Relaxed structures: P63/mmc Zn(0001) on Pmc21 AlInN2(110) [wurtzite (10-10)]

12 cells of Zn(0001) on 2 of AlInN2(110), with [11-20] along [001]; the film is strained by +2.1% and −2.8% in the plane and +1.2% along its normal. The learned potential PET-MAD placed the film on the substrate, for up to three pairs of terminations. DFT then relaxed up to 6 Å on each side of the interface, with the rest of the substrate held and the rest of the film rigid, and the same atoms of each slab alone.

The interface (Al28In28N56Zn60), relaxed in r2SCAN+rVV10:
172
Lattice="5.3682 0 0 0 13.2685 0 0 0 43.2" pbc="T T F"
N 4.524 0.825 6.621
N 4.824 4.432 6.635
N 4.524 7.46 6.621
N 4.824 11.066 6.635
In 2.784 4.369 6.66
In 2.784 11.003 6.66
Al 2.799 0.988 6.931
Al 2.799 7.622 6.931
In 5.324 2.567 7.421
Al 5.327 6.021 7.431
N 1.851 6.121 7.36
In 5.324 9.202 7.421
Al 5.327 12.655 7.431
N 1.851 12.755 7.36
N 2.12 2.564 7.595
N 2.12 9.199 7.595
In 2.69 5.978 9.421
N 4.867 6.08 9.355
In 2.69 12.612 9.421
N 4.867 12.714 9.355
N 4.568 2.471 9.48
Al 2.7 2.615 9.467
N 4.568 9.105 9.48
Al 2.7 9.249 9.467
Al 5.367 1.007 10.334
N 1.886 1.12 10.254
Al 5.367 7.642 10.334
N 1.886 7.754 10.254
N 2.163 4.17 10.425
In 5.346 4.237 10.354
N 2.163 10.804 10.425
In 5.346 10.871 10.354
In 2.688 0.996 12.23
N 4.87 1.065 12.19
In 2.688 7.63 12.23
N 4.87 7.7 12.19
N 4.572 4.103 12.349
Al 2.695 4.236 12.274
N 4.572 10.738 12.349
Al 2.695 10.87 12.274
N 1.888 2.763 13.115
N 1.888 9.397 13.115
Al 0.011 2.63 13.19
In 0.004 5.87 13.234
Al 0.011 9.264 13.19
In 0.004 12.504 13.234
N 2.185 5.801 13.274
N 2.185 12.435 13.274
N 4.87 2.695 15.046
N 4.87 9.329 15.046
In 2.688 2.626 15.085
Al 2.695 5.865 15.13
In 2.688 9.26 15.085
Al 2.695 12.5 15.13
N 4.572 5.733 15.205
N 4.572 12.367 15.205
Al 0.011 4.26 16.046
N 1.888 4.392 15.97
Al 0.011 10.894 16.046
N 1.888 11.026 15.97
N 2.185 0.796 16.13
In 0.004 0.865 16.09
N 2.185 7.43 16.13
In 0.004 7.499 16.09
In 2.688 4.255 17.941
N 4.87 4.324 17.902
In 2.688 10.89 17.941
N 4.87 10.959 17.902
Al 2.695 0.861 17.985
Al 2.695 7.495 17.985
N 4.572 0.728 18.061
N 4.572 7.363 18.061
N 1.888 6.022 18.826
N 1.888 12.656 18.826
In 0.004 2.495 18.946
Al 0.011 5.889 18.902
In 0.004 9.129 18.946
Al 0.011 12.524 18.902
N 2.185 2.426 18.985
N 2.185 9.06 18.985
Al 2.703 2.489 20.827
In 2.673 5.907 20.808
N 4.856 5.96 20.753
Al 2.688 9.12 20.832
In 2.684 12.539 20.799
N 4.864 12.602 20.753
N 4.586 2.379 20.929
N 4.572 9.01 20.928
Al 0.024 0.887 21.743
N 1.9 1.034 21.697
Al 5.366 7.514 21.744
N 1.874 7.667 21.706
N 2.182 4.047 21.793
In 0.006 4.161 21.809
N 2.173 10.688 21.782
In 0 10.795 21.799
N 4.871 0.945 23.6
Al 2.671 4.12 23.633
N 4.796 7.563 23.599
Al 2.658 10.759 23.625
In 2.692 0.905 23.692
In 2.622 7.545 23.725
N 4.559 4.023 23.81
N 4.537 10.682 23.795
Al 5.359 9.147 24.403
Al 0.067 2.512 24.455
N 2.05 5.655 24.479
N 1.811 9.344 24.51
N 2.123 12.304 24.506
N 1.911 2.686 24.578
In 5.262 5.807 24.819
In 5.35 12.44 24.816
Zn 2.761 2.871 26.393
Zn 2.193 5.491 26.445
Zn 2.81 12.118 26.383
Zn 1.879 9.627 26.481
Zn 4.309 0.79 27.125
Zn 4.551 9.687 27.093
Zn 0.061 2.987 27.238
Zn 0.475 7.497 27.31
Zn 4.489 5.298 27.439
Zn 3.091 7.599 27.507
Zn 0.399 11.862 27.491
Zn 1.678 0.867 27.555
Zn 1.927 3.943 28.684
Zn 2.868 10.586 28.791
Zn 0.365 1.691 29.645
Zn 3.047 1.721 29.64
Zn 4.431 3.858 29.65
Zn 4.378 8.325 29.64
Zn 0.455 6.022 29.666
Zn 3.036 6.034 29.682
Zn 1.709 8.35 29.661
Zn 0.3 10.482 29.656
Zn 1.709 12.668 29.729
Zn 4.303 12.677 29.655
Zn 1.701 0.921 31.963
Zn 4.385 0.921 31.963
Zn 0.359 3.132 31.963
Zn 3.043 3.132 31.963
Zn 1.701 5.343 31.963
Zn 4.385 5.343 31.963
Zn 0.359 7.555 31.963
Zn 3.043 7.555 31.963
Zn 1.701 9.766 31.963
Zn 4.385 9.766 31.963
Zn 0.359 11.978 31.963
Zn 3.043 11.978 31.963
Zn 0.352 1.649 34.268
Zn 3.036 1.649 34.268
Zn 1.694 3.86 34.268
Zn 4.378 3.86 34.268
Zn 0.352 6.072 34.268
Zn 3.036 6.072 34.268
Zn 1.694 8.283 34.268
Zn 4.378 8.283 34.268
Zn 0.352 10.494 34.268
Zn 3.036 10.494 34.268
Zn 1.694 12.706 34.268
Zn 4.378 12.706 34.268
Zn 1.688 0.938 36.663
Zn 4.372 0.938 36.663
Zn 0.346 3.15 36.663
Zn 3.03 3.15 36.663
Zn 1.688 5.361 36.663
Zn 4.372 5.361 36.663
Zn 0.346 7.572 36.663
Zn 3.03 7.572 36.663
Zn 1.688 9.784 36.663
Zn 4.372 9.784 36.663
Zn 0.346 11.995 36.663
Zn 3.03 11.995 36.663

The strained slab of P63/mmc Zn(0001) alone (Zn60), relaxed in r2SCAN+rVV10:
60
Lattice="5.3682 0 0 0 13.2685 0 0 0 22.4" pbc="T T F"
Zn 1.703 0.966 6.449
Zn 4.387 0.966 6.449
Zn 0.361 3.177 6.449
Zn 1.703 5.389 6.449
Zn 4.387 5.388 6.449
Zn 0.361 7.6 6.449
Zn 3.045 7.6 6.449
Zn 1.703 9.811 6.448
Zn 4.387 9.811 6.448
Zn 3.045 12.023 6.45
Zn 3.045 3.177 6.451
Zn 0.361 12.023 6.455
Zn 0.364 1.696 8.858
Zn 3.048 1.696 8.856
Zn 1.706 3.908 8.855
Zn 4.39 3.908 8.855
Zn 0.364 6.119 8.856
Zn 3.048 6.119 8.856
Zn 1.705 8.331 8.856
Zn 4.389 8.33 8.856
Zn 0.363 10.541 8.855
Zn 3.047 10.542 8.857
Zn 1.706 12.754 8.855
Zn 4.389 12.754 8.857
Zn 1.71 0.957 11.192
Zn 4.394 0.957 11.192
Zn 0.368 3.168 11.192
Zn 3.052 3.168 11.192
Zn 1.71 5.379 11.192
Zn 4.394 5.379 11.192
Zn 0.368 7.591 11.192
Zn 3.052 7.591 11.192
Zn 1.71 9.802 11.192
Zn 4.394 9.802 11.192
Zn 0.368 12.014 11.192
Zn 3.052 12.014 11.192
Zn 0.361 1.684 13.497
Zn 3.045 1.684 13.497
Zn 1.703 3.896 13.497
Zn 4.387 3.896 13.497
Zn 0.361 6.107 13.497
Zn 3.045 6.107 13.497
Zn 1.703 8.319 13.497
Zn 4.387 8.319 13.497
Zn 0.361 10.53 13.497
Zn 3.045 10.53 13.497
Zn 1.703 12.742 13.497
Zn 4.387 12.742 13.497
Zn 1.697 0.974 15.892
Zn 4.381 0.974 15.892
Zn 0.355 3.186 15.892
Zn 3.039 3.186 15.892
Zn 1.697 5.397 15.892
Zn 4.381 5.397 15.892
Zn 0.355 7.608 15.892
Zn 3.039 7.608 15.892
Zn 1.697 9.82 15.892
Zn 4.381 9.82 15.892
Zn 0.355 12.031 15.892
Zn 3.039 12.031 15.892
